Relaxed structures from a DFT study of these cases:
- an O vacancy with added NH near the interface of amorphous Al2O3 on amorphous InGaZn4O7
- an O vacancy near the interface of amorphous Al2O3 on amorphous InGaZn4O7

They can include metastable forms and reference structures, such as a clean host or a free molecule. Learned potentials proposed many of the starting structures, and made any amorphous part.

A periodic cell (Al52Ga11HIn11NO154Zn44, charge -1, net moment 1 μB), relaxed in HSE06:
274
Lattice="11 0 0 0 11 0 0 0 25.5228" pbc="T T T"
Al 3.625 1.343 0.019
Zn 3.569 4.386 0.042
Zn 0.561 1.342 0.185
O 5.512 3.87 0.15
O 8.567 7.756 0.163
Al 10.693 4.579 0.327
Zn 2.223 6.988 0.389
Zn 10.517 7.898 0.438
Zn 5.093 8.629 0.373
Ga 6.644 0.492 0.5
O 7.009 9.724 0.565
In 7.576 5.812 0.672
O 3.204 8.852 0.766
Zn 8.615 2.287 1.419
O 2.999 5.609 1.415
O 6.008 7.199 1.411
O 3.958 1.85 1.675
O 10.431 1.54 1.803
O 7.758 3.972 2.042
O 6.869 1.354 2.098
O 10.877 4.463 2.104
O 0.884 7.591 2.079
In 7.751 8.438 2.111
In 5.712 3.189 2.27
Zn 4.467 6.51 2.383
O 8.645 6.562 2.525
Zn 1.372 5.674 2.58
Zn 2.381 8.896 2.616
Zn 10.712 10.886 2.777
O 9.548 9.333 2.943
Ga 3.064 0.961 3.043
O 1.685 10.68 3.018
Zn 0.33 2.778 3.156
O 4.863 4.862 3.31
Zn 10.514 7.682 3.535
In 8.928 4.806 3.631
O 3.805 7.91 3.615
O 6.975 9.582 3.63
O 4.411 0.003 3.827
O 2.176 2.435 3.787
Zn 6.325 0.642 3.857
O 5.554 2.526 4.362
Zn 5.298 8.946 4.428
O 1.951 5.463 4.453
Ga 8.657 10 4.599
O 10.19 3.368 4.683
In 3.423 3.85 4.667
O 10.285 0.15 4.765
Zn 5.763 5.71 4.826
O 0.944 8.39 4.851
O 9.951 6.319 5.004
Zn 2.618 7.298 5.077
Zn 1.051 10.342 5.129
O 7.582 5.005 5.279
O 7.689 0.422 5.351
O 6.36 7.369 5.535
Zn 4.274 0.481 5.714
In 0.369 4.819 5.746
O 8.926 8.641 5.819
Zn 9.431 1.571 5.9
Ga 8.136 6.855 5.896
O 4.659 4.642 6.089
O 2.417 0.216 6.19
In 6.456 3.221 6.183
O 5.104 9.747 6.191
In 10.768 7.955 6.581
O 1.839 3.58 6.661
O 3.256 7.726 6.846
Zn 6.647 10.814 6.909
O 5.38 1.459 7.022
Zn 1.523 1.661 7.009
O 8.19 2.445 7.15
Zn 5.313 8.114 7.192
O 0.565 6.173 7.422
Zn 2.778 9.593 7.436
O 0.77 9.438 7.539
O 10.71 1.469 7.585
O 8.711 6.869 7.727
Zn 4.695 5.121 7.97
O 6.261 4.04 8.203
Zn 2.322 6.8 8.241
Zn 9.704 2.863 8.527
Ga 1.982 3.832 8.517
O 5.611 6.769 8.521
O 6.78 9.692 8.47
Zn 4.24 1.18 8.567
Zn 0.04 10.834 8.63
Zn 7 2.359 8.806
Zn 7.322 5.619 8.827
O 2.569 2.12 8.902
Zn 10.261 5.719 8.945
O 3.842 10.3 8.92
O 3.124 5.12 9.115
In 8.325 8.502 9.078
O 0.418 4.008 9.431
O 8.806 4.463 9.36
O 9.508 10.101 9.693
O 5.681 1.401 9.938
O 2.409 7.706 9.892
O 8.583 2.028 10.077
Zn 5.723 10.264 10.102
O 1.178 10.958 10.246
O 10.482 7.099 10.291
O 7.54 7.111 10.406
Zn 5.527 7.317 10.365
In 2.856 9.615 10.677
Ga 8.581 0.355 10.814
In 2.145 1.69 10.967
Ga 8.44 3.66 11.112
Ga 1.119 7.243 11.081
Zn 3.46 5.104 11.19
O 4.779 8.873 11.245
O 6.617 3.87 11.327
Zn 10.792 9.913 11.342
Ga 5.403 2.464 11.397
Zn 0.403 4.395 11.384
O 7.17 10.439 11.417
O 3.709 3.186 11.517
Zn 8.982 6.955 11.709
O 3.462 0.315 11.835
O 9.598 4.924 11.859
O 4.913 6.179 11.896
O 1.214 8.803 12.046
O 1.714 5.755 12.084
O 9.825 0.363 12.156
O 0.73 2.645 12.158
Zn 6.373 5.279 12.713
O 9.408 8.632 12.665
O 8.496 2.575 12.885
Zn 4.74 7.875 12.968
Zn 7.765 9.59 13.035
Ga 10.21 1.907 13.079
O 5.595 1.654 13.163
Al 4.084 0.549 13.434
O 8.003 6.238 13.629
Zn 0.036 8.61 13.688
Zn 9.723 5.344 13.783
O 3.031 7.546 13.899
Al 2.033 6.079 14.036
Ga 7.148 2.367 14.131
Zn 4.341 3.252 14.083
O 6.346 8.345 14.113
Zn 1.551 2.74 14.15
O 3.158 1.68 14.302
O 2.776 4.449 14.252
O 0.257 6.711 14.257
O 10.613 3.822 14.418
N 6.39 4.117 14.394
H 7.282 4.628 14.409
O 4.229 10.007 14.355
O 0.166 1.291 14.46
O 7.227 10.658 14.629
O 1.253 9.661 14.843
Al 7.566 7.325 14.982
Al 2.864 8.936 14.957
Al 5.796 9.777 15.259
Al 0.38 0.027 15.573
O 7.848 1.875 15.812
O 9.02 7.856 15.864
Al 8.142 0.17 16.016
O 1.843 6.008 16.008
O 9.735 10.431 15.986
Al 10.794 3.823 16.132
Al 5.896 4.788 16.126
O 4.355 5.699 16.053
Al 0.225 6.725 16.073
O 4.599 3.246 16.151
Al 2.981 4.443 16.16
O 1.517 3.276 16.285
O 6.821 6.393 16.259
O 5.341 0.175 16.566
O 10.127 5.462 16.631
O 3.181 8.429 16.602
O 6.332 8.904 16.71
Al 9.741 8.969 16.982
O 0.924 0.558 17.075
Al 4.851 1.789 17.117
O 7.409 4.182 17.053
O 0.344 8.204 17.075
O 9.874 2.929 17.265
Al 3.512 6.49 17.431
Al 1.635 2.016 17.545
Al 7.988 2.557 17.53
Al 8.58 5.382 17.585
Al 6.427 7.461 17.805
Al 1.931 8.662 17.841
O 7.742 10.971 17.751
O 3.301 1.54 17.953
O 3.083 4.724 17.955
Al 6.078 10.242 17.986
O 6.176 2.338 18.21
O 5.027 6.567 18.457
O 7.787 6.608 18.596
O 2.419 7.202 18.635
O 9.505 9.427 18.684
O 1.11 2.942 18.948
O 2.222 10.043 18.85
O 8.811 1.891 19.072
Al 10.213 3.081 19.112
O 9.187 4.586 19.137
O 5.997 8.821 19.091
Al 8.947 0.131 19.242
O 5.094 0.129 19.335
Al 3.336 0.345 19.261
Al 2.521 4.185 19.511
Al 5.75 3.094 19.724
O 3.957 3.101 20.114
O 6.456 4.687 20.065
O 1.141 5.299 20.074
Al 5.198 5.927 20.091
Al 10.018 8.505 20.079
Al 8.184 5.633 20.174
O 0.743 8.415 20.161
O 10.682 0.253 20.269
Al 2.034 6.96 20.342
Al 1.186 10.15 20.433
O 9.349 6.997 20.482
O 3.576 5.571 20.64
Al 5.056 8.633 20.575
O 7.769 10.809 20.563
O 2.455 0.418 20.798
Al 6.117 0.337 20.872
O 10.533 3.026 20.947
O 3.329 8.323 20.979
O 5.92 2.063 21.147
O 5.868 7.149 21.196
Al 0.568 4.365 21.422
Al 10.753 1.427 21.672
O 9.529 9.191 21.652
O 5.31 9.976 21.661
Al 4.278 2.622 21.85
O 2.185 3.765 22.03
O 8.368 5.556 22.033
O 1.845 6.639 22.139
Al 9.036 7.299 22.201
Al 8.418 10.488 22.232
O 0.951 10.081 22.367
O 9.243 1.129 22.527
Al 3.287 5.327 22.508
Al 2.356 0.32 22.59
Al 2.992 8.057 22.75
O 3.972 1.14 22.767
O 4.721 4.075 22.811
O 1.077 1.621 22.921
O 6.845 0.32 22.982
O 10.781 4.824 22.951
O 7.639 7.938 23.009
Al 5.986 7.209 23.089
O 4.223 6.813 23.157
Al 8.955 4.587 23.343
O 10.449 7.495 23.269
O 7.559 3.378 23.391
Al 10.624 9.307 23.377
Al 5.075 10.55 23.384
Al 7.902 1.659 23.546
O 3.267 9.835 23.471
Al 0.83 6.354 23.654
Al 1.653 3.266 23.761
O 8.971 9.946 23.895
Al 6.045 4.213 24.002
O 2.279 5.082 24.075
O 5.757 8.858 24.085
O 6.547 5.871 24.21
O 1.952 7.86 24.217
Al 7.707 8.887 24.556
O 3.023 2.734 24.744
Al 2.125 9.565 24.992
O 5.052 0.401 25.069
O 0.397 3.164 25.075
O 9.081 4.738 25.116
O 0.306 9.525 25.08
O 8.01 1.469 25.263
O 2.176 0.323 25.447
O 0.346 6.148 25.411

A periodic cell (Al52Ga11HIn11NO154Zn44, charge -2), relaxed in HSE06:
274
Lattice="11 0 0 0 11 0 0 0 25.5228" pbc="T T T"
Zn 3.562 4.404 0.033
Zn 0.556 1.345 0.175
O 5.511 3.888 0.165
O 8.563 7.764 0.162
Al 10.69 4.595 0.321
Zn 5.084 8.636 0.35
Zn 2.229 6.993 0.365
Zn 10.516 7.913 0.437
Ga 6.652 0.502 0.488
O 7.014 9.736 0.553
In 7.572 5.824 0.66
O 3.201 8.854 0.757
Zn 8.618 2.289 1.435
O 2.982 5.621 1.414
O 5.992 7.202 1.405
O 3.949 1.86 1.662
O 10.431 1.545 1.813
O 6.866 1.351 2.098
O 7.759 3.973 2.053
O 10.863 4.479 2.102
O 0.858 7.602 2.094
In 7.736 8.448 2.087
In 5.705 3.186 2.263
Zn 4.451 6.515 2.377
O 8.621 6.573 2.527
Zn 1.351 5.704 2.569
Zn 2.36 8.914 2.6
Zn 10.74 10.878 2.798
O 9.522 9.355 2.911
O 1.68 10.698 2.911
Ga 3.039 0.96 3.016
Zn 0.319 2.787 3.137
O 4.831 4.856 3.299
Zn 10.469 7.695 3.548
In 8.913 4.82 3.634
O 3.768 7.908 3.605
O 6.927 9.57 3.602
O 4.377 0.018 3.823
O 2.166 2.45 3.758
Zn 6.281 0.636 3.85
O 5.582 2.53 4.334
O 1.933 5.463 4.44
Zn 5.282 8.897 4.438
Ga 8.607 9.992 4.554
O 10.171 3.362 4.659
In 3.383 3.853 4.662
O 10.24 0.138 4.76
Zn 5.72 5.679 4.831
O 0.86 8.346 4.875
O 9.949 6.258 4.983
Zn 2.564 7.33 5.065
O 7.653 0.397 5.34
O 7.558 5.017 5.275
Zn 0.873 10.255 5.374
O 6.28 7.342 5.55
Zn 4.216 0.419 5.718
In 0.35 4.803 5.721
O 8.885 8.569 5.68
Zn 9.39 1.539 5.907
Ga 8.049 6.843 5.91
O 4.641 4.586 6.074
O 2.371 0.182 6.191
In 6.428 3.183 6.183
O 5.093 9.726 6.168
O 1.774 3.547 6.608
In 10.643 7.864 6.621
O 3.21 7.763 6.82
Zn 6.611 10.797 6.906
O 5.338 1.432 6.986
Zn 1.519 1.639 7.024
O 8.164 2.421 7.138
Zn 5.289 8.147 7.269
O 0.496 6.112 7.409
O 0.644 9.479 7.386
O 10.681 1.454 7.543
Zn 2.705 9.571 7.482
O 8.724 6.934 7.704
Zn 4.694 5.085 7.983
O 6.265 4.02 8.176
Zn 2.304 6.758 8.182
O 6.699 9.607 8.422
Zn 9.713 2.826 8.545
Ga 1.959 3.819 8.495
O 5.606 6.743 8.54
Zn 4.245 1.165 8.579
Zn 10.997 10.829 8.609
O 2.545 2.089 8.817
Zn 6.991 2.357 8.832
O 3.065 5.14 8.908
Zn 7.291 5.574 8.917
O 3.809 10.284 8.908
Zn 10.262 5.671 9.006
In 8.211 8.463 9.192
O 8.799 4.418 9.344
O 0.395 3.945 9.429
O 9.471 10.054 9.612
O 2.245 7.777 9.761
O 5.687 1.359 9.924
O 8.587 1.962 10.055
Zn 5.647 10.197 10.108
O 1.139 10.936 10.182
O 10.456 7.032 10.348
O 7.52 6.997 10.443
Zn 5.45 7.155 10.435
In 2.817 9.573 10.688
Ga 8.562 0.288 10.791
In 2.145 1.654 10.907
Ga 8.42 3.593 11.116
Ga 1.135 7.199 11.081
O 4.721 8.775 11.225
Zn 10.736 9.753 11.237
O 6.615 3.843 11.292
O 7.204 10.245 11.296
Ga 5.407 2.428 11.423
O 3.685 3.12 11.383
Zn 0.378 4.378 11.434
O 3.436 0.272 11.777
Zn 8.982 6.885 11.822
O 9.558 4.816 11.918
O 4.969 6.114 12.026
O 1.212 8.785 12.005
O 9.853 0.25 12.093
O 0.721 2.582 12.109
Zn 3.485 4.906 12.09
O 1.646 5.735 12.105
O 9.395 8.669 12.582
O 8.542 2.466 12.817
Zn 6.482 5.243 12.863
Ga 10.248 1.762 12.959
Zn 4.66 7.801 13.041
Zn 7.701 9.526 13.034
O 5.658 1.504 13.057
Al 4.111 0.551 13.36
O 8.073 6.315 13.601
Zn 10.987 8.743 13.687
Zn 9.472 4.959 13.903
O 2.923 7.523 13.894
Zn 1.636 2.89 14.093
O 2.983 4.552 14.15
Al 1.795 6.003 14.124
O 6.297 8.305 14.111
O 3.167 1.726 14.177
Ga 7.275 2.55 14.173
Zn 4.497 3.156 14.23
N 6.229 4.054 14.345
O 0.401 4.537 14.33
O 4.196 10.014 14.298
O 0.304 7.042 14.43
O 0.013 1.638 14.576
O 7.213 10.565 14.643
O 1.237 9.913 14.707
Al 2.762 8.986 14.867
H 9.142 3.821 15.027
Al 7.578 7.348 14.971
Al 5.729 9.753 15.245
Al 0.368 0.22 15.538
O 7.835 1.843 15.829
Al 10.793 3.922 15.933
O 8.862 8.081 15.907
Al 8.107 0.14 16.001
Al 5.979 4.8 16.047
O 9.768 10.555 15.985
O 4.442 5.724 16.11
O 1.928 6.023 16.096
O 1.582 3.329 16.249
Al 3.07 4.458 16.177
Al 0.313 6.769 16.156
O 4.559 3.241 16.265
O 6.937 6.379 16.281
O 3.108 8.557 16.528
O 5.337 0.192 16.556
O 10.138 5.571 16.651
O 6.12 8.855 16.72
O 0.98 0.633 17.047
Al 9.758 9.075 16.967
O 7.404 4.177 17.065
O 0.34 8.285 17.095
Al 4.881 1.786 17.174
O 9.97 3.023 17.197
Al 3.503 6.498 17.435
Al 1.671 2.101 17.516
Al 8.076 2.598 17.474
Al 8.557 5.434 17.52
O 7.73 10.87 17.734
Al 6.431 7.465 17.81
Al 1.936 8.74 17.805
O 3.311 1.568 17.991
O 3.124 4.757 17.996
Al 6.043 10.21 17.954
O 6.229 2.301 18.254
O 5.008 6.646 18.502
O 7.774 6.611 18.621
O 2.424 7.279 18.619
O 9.562 9.469 18.7
O 2.176 10.08 18.876
O 8.907 1.871 18.959
O 1.152 2.977 18.959
Al 10.265 3.131 19.033
O 9.181 4.588 19.101
O 6.091 8.848 19.136
Al 8.946 0.13 19.207
O 5.056 0.101 19.312
Al 3.302 0.367 19.266
Al 2.54 4.206 19.524
Al 5.769 3.106 19.723
O 3.976 3.116 20.142
O 6.457 4.697 20.082
O 1.153 5.34 20.07
Al 8.201 5.634 20.144
Al 5.206 5.942 20.095
Al 10.035 8.513 20.078
O 0.753 8.429 20.229
O 10.697 0.269 20.311
Al 2.041 6.999 20.327
O 9.375 6.998 20.478
Al 1.182 10.17 20.46
Al 5.088 8.642 20.569
O 7.79 10.873 20.564
O 3.587 5.587 20.656
Al 6.111 0.333 20.785
O 2.468 0.426 20.832
O 10.527 3.062 20.916
O 3.359 8.339 20.983
O 5.931 2.046 21.146
O 5.872 7.156 21.22
Al 0.558 4.396 21.4
Al 10.749 1.474 21.657
O 9.514 9.199 21.651
O 5.345 10 21.656
Al 4.31 2.618 21.854
O 2.167 3.8 22.031
O 8.371 5.565 22.024
O 1.856 6.659 22.139
Al 9.038 7.311 22.187
Al 8.43 10.525 22.228
O 0.964 10.089 22.413
O 9.253 1.166 22.542
Al 3.282 5.34 22.501
Al 2.356 0.338 22.614
Al 3.005 8.069 22.744
O 3.977 1.159 22.802
O 4.719 4.074 22.828
O 1.072 1.65 22.921
O 6.87 0.318 23.044
O 10.783 4.833 22.953
O 7.648 7.929 23.023
Al 5.988 7.215 23.088
O 4.224 6.818 23.18
Al 8.955 4.602 23.335
O 10.446 7.505 23.272
O 7.557 3.391 23.404
Al 10.626 9.315 23.381
Al 5.097 10.572 23.372
O 3.291 9.839 23.473
Al 7.91 1.674 23.56
Al 0.831 6.372 23.643
Al 1.639 3.288 23.75
O 8.985 9.96 23.895
Al 6.043 4.221 24.008
O 2.275 5.104 24.082
O 5.766 8.866 24.08
O 6.545 5.877 24.222
O 1.949 7.877 24.21
Al 7.712 8.903 24.541
O 3.007 2.758 24.75
Al 2.125 9.575 24.975
O 5.055 0.411 25.078
O 0.391 3.175 25.084
O 9.078 4.754 25.115
O 0.305 9.531 25.098
O 8.026 1.492 25.281
O 2.175 0.339 25.4
O 0.345 6.163 25.412
Al 3.624 1.359 25.519

A periodic cell (Al52Ga11HIn11NO154Zn44, charge +2), relaxed in HSE06:
274
Lattice="11 0 0 0 11 0 0 0 25.5228" pbc="T T T"
O 2.217 0.326 0
Al 3.656 1.356 0.03
Zn 3.603 4.385 0.036
Zn 0.582 1.328 0.177
O 5.547 3.878 0.158
O 8.598 7.778 0.181
Al 10.726 4.581 0.329
Zn 2.288 6.969 0.342
Zn 10.557 7.911 0.39
Zn 5.125 8.655 0.374
Ga 6.679 0.512 0.494
O 7.039 9.744 0.578
In 7.614 5.846 0.659
O 3.235 8.839 0.766
Zn 8.65 2.316 1.394
O 3.027 5.609 1.417
O 6.052 7.217 1.422
O 3.983 1.882 1.687
O 10.452 1.555 1.818
O 7.792 3.995 2.044
O 6.905 1.369 2.104
O 10.891 4.475 2.113
O 0.887 7.604 2.069
In 7.763 8.465 2.119
In 5.753 3.196 2.242
Zn 4.495 6.527 2.35
Zn 1.384 5.703 2.538
O 8.702 6.603 2.565
Zn 2.374 8.896 2.583
Zn 10.685 10.903 2.788
Ga 3.07 0.96 3.012
O 9.537 9.354 2.991
O 1.68 10.688 3.026
Zn 0.349 2.794 3.143
O 4.91 4.877 3.282
Zn 10.485 7.66 3.475
In 8.944 4.817 3.625
O 3.811 7.91 3.59
O 6.97 9.573 3.668
O 4.415 0.005 3.81
Zn 6.337 0.629 3.832
O 2.188 2.43 3.796
O 5.535 2.526 4.356
O 1.967 5.446 4.421
Zn 5.261 8.97 4.417
In 3.474 3.856 4.561
Ga 8.654 9.979 4.642
O 10.212 3.396 4.677
O 10.282 0.146 4.804
Zn 5.771 5.729 4.812
O 0.953 8.385 4.806
O 9.952 6.325 5.03
Zn 2.629 7.288 5.027
Zn 1.085 10.341 5.056
O 7.579 4.991 5.268
O 7.67 0.407 5.382
O 6.369 7.366 5.56
Zn 4.256 0.525 5.675
In 0.387 4.835 5.702
Zn 9.387 1.532 5.936
Ga 8.137 6.824 5.91
O 8.918 8.629 5.895
O 4.638 4.635 6.047
O 2.401 0.238 6.174
In 6.431 3.225 6.172
O 4.987 9.738 6.195
In 10.805 7.968 6.522
O 1.763 3.571 6.678
O 3.261 7.675 6.801
Zn 1.441 1.666 6.905
Zn 6.572 10.775 6.882
O 5.355 1.455 7.02
O 8.172 2.474 7.168
Zn 5.327 8.09 7.186
O 0.519 6.158 7.395
Zn 2.856 9.58 7.359
O 10.672 1.46 7.596
O 0.837 9.375 7.553
O 8.62 6.759 7.755
Zn 4.632 5.122 7.912
O 6.185 4.02 8.21
Zn 2.283 6.796 8.171
O 6.694 9.584 8.398
Ga 1.903 3.806 8.514
O 5.531 6.739 8.547
Zn 0.043 10.793 8.544
Zn 4.186 1.207 8.55
Zn 9.655 2.83 8.58
Zn 6.962 2.353 8.786
Zn 10.135 5.681 8.849
Zn 7.236 5.568 8.858
O 3.812 10.317 8.926
O 2.539 2.142 8.974
O 3.061 5.099 9.079
In 8.236 8.423 9.059
O 0.316 4 9.393
O 8.715 4.41 9.467
O 9.46 10.038 9.568
O 2.373 7.699 9.823
O 5.654 1.396 9.912
Zn 5.614 10.207 10.019
O 8.526 1.98 10.138
O 10.372 7.074 10.191
O 1.096 10.956 10.218
O 7.454 7.039 10.426
Zn 5.447 7.309 10.376
In 2.78 9.603 10.643
Ga 8.473 0.238 10.672
Ga 1.023 7.231 10.915
In 2.068 1.67 10.984
Zn 3.467 5.113 11.05
Ga 8.376 3.609 11.204
Zn 10.734 9.853 11.187
Zn 0.271 4.355 11.332
O 4.677 8.843 11.251
O 7.125 10.234 11.257
Ga 5.394 2.369 11.422
O 6.573 3.817 11.548
O 3.716 3.207 11.601
Zn 8.961 6.912 11.644
O 3.323 0.277 11.848
O 1.631 5.733 11.908
O 9.522 4.916 11.965
O 4.848 6.146 11.954
O 1.091 8.739 11.957
O 9.642 0.146 12.108
O 0.583 2.602 12.139
Zn 6.426 5.391 12.684
O 9.258 8.476 12.738
Ga 10.11 1.671 12.922
O 5.628 1.365 13.007
O 8.468 2.54 13.023
Zn 4.694 7.906 12.985
Zn 7.701 9.614 12.99
Al 4.043 0.534 13.411
Zn 4.064 3.451 13.645
Zn 10.943 8.63 13.618
Al 1.893 6.125 13.691
O 7.788 6.091 13.799
Zn 9.555 5.351 13.876
O 2.933 7.537 13.851
O 6.336 8.424 14.104
O 3.168 1.785 14.19
Ga 7.012 2.111 14.183
O 2.545 4.568 14.223
O 0.217 6.695 14.197
Zn 1.452 2.622 14.262
O 0.024 1.282 14.412
O 4.175 10.014 14.389
O 7.207 10.807 14.608
N 5.755 3.58 14.718
O 10.489 3.894 14.714
O 1.192 9.664 14.744
H 9.861 3.182 14.902
Al 2.796 8.92 14.94
Al 7.527 7.388 15.013
Al 5.791 9.835 15.264
Al 0.342 0.014 15.537
O 9.081 7.913 15.779
O 7.963 1.924 15.863
O 4.998 3.191 16.004
O 4.244 5.675 16.018
Al 10.987 6.873 16.009
O 9.714 10.464 16.003
Al 8.133 0.207 16.071
Al 2.777 4.593 16.105
Al 5.92 4.905 16.141
O 1.613 3.198 16.228
O 1.317 5.681 16.256
O 6.7 6.505 16.267
Al 0.08 4.264 16.421
O 5.408 0.187 16.56
O 9.908 5.666 16.649
O 3.109 8.329 16.554
O 6.419 8.95 16.694
O 1.013 0.546 16.978
O 7.412 4.265 17.016
O 0.339 8.282 17.044
Al 9.72 9.019 17.006
Al 5.008 1.782 17.158
O 10.023 3.188 17.3
Al 1.71 1.988 17.511
Al 8.097 2.676 17.52
Al 3.608 6.454 17.537
Al 8.559 5.395 17.699
Al 6.439 7.507 17.839
O 7.765 10.946 17.787
O 3.405 1.575 17.898
O 3.132 4.684 17.913
Al 1.927 8.639 17.861
Al 6.119 10.254 18.011
O 6.279 2.396 18.247
O 5.103 6.5 18.471
O 7.782 6.656 18.643
O 2.474 7.189 18.648
O 9.512 9.423 18.706
O 2.29 10.057 18.811
O 1.195 2.929 18.911
O 8.943 1.882 18.957
Al 10.289 3.112 19.123
O 5.92 8.822 19.068
Al 8.993 0.139 19.25
Al 3.395 0.374 19.239
O 9.147 4.572 19.212
O 5.158 0.188 19.321
Al 2.57 4.163 19.499
Al 5.809 3.117 19.766
O 4.006 3.111 20.112
O 6.498 4.708 20.128
O 1.182 5.276 20.054
Al 5.242 5.935 20.146
O 0.784 8.424 20.096
Al 10.053 8.503 20.092
O 10.724 0.253 20.259
Al 8.192 5.656 20.251
Al 2.064 6.948 20.352
Al 1.238 10.157 20.407
O 9.393 6.995 20.513
O 3.606 5.583 20.642
Al 5.05 8.654 20.601
O 7.807 10.839 20.565
O 2.5 0.435 20.77
Al 6.159 0.367 20.896
O 10.608 3.024 20.934
O 3.331 8.337 20.988
O 5.96 2.088 21.181
O 5.895 7.187 21.211
Al 0.621 4.372 21.434
Al 10.797 1.423 21.67
O 9.57 9.2 21.66
O 5.322 10.008 21.655
Al 4.299 2.643 21.865
O 2.234 3.764 22.043
O 8.384 5.59 22.087
O 1.856 6.632 22.138
Al 9.067 7.323 22.23
Al 8.455 10.501 22.236
O 1 10.074 22.337
O 9.279 1.146 22.519
Al 3.319 5.338 22.524
Al 2.397 0.323 22.567
O 4.002 1.151 22.768
O 4.754 4.099 22.821
Al 3.002 8.076 22.756
O 1.115 1.613 22.928
O 6.878 0.33 22.98
O 10.814 4.822 22.956
O 7.664 7.967 23.023
Al 6.008 7.24 23.112
O 4.241 6.837 23.16
O 10.477 7.512 23.299
O 7.595 3.395 23.401
Al 8.994 4.592 23.36
Al 10.666 9.33 23.37
Al 5.1 10.574 23.389
Al 7.936 1.674 23.538
O 3.29 9.856 23.485
Al 0.851 6.357 23.657
Al 1.682 3.261 23.769
O 9.011 9.967 23.9
Al 6.081 4.231 24.007
O 2.309 5.093 24.086
O 5.782 8.887 24.092
O 6.558 5.897 24.235
O 1.964 7.877 24.214
Al 7.744 8.915 24.564
O 3.054 2.737 24.746
Al 2.159 9.584 25.003
O 5.084 0.421 25.079
O 0.423 3.159 25.086
O 9.111 4.748 25.134
O 0.341 9.565 25.075
O 8.045 1.484 25.261
O 0.383 6.147 25.419
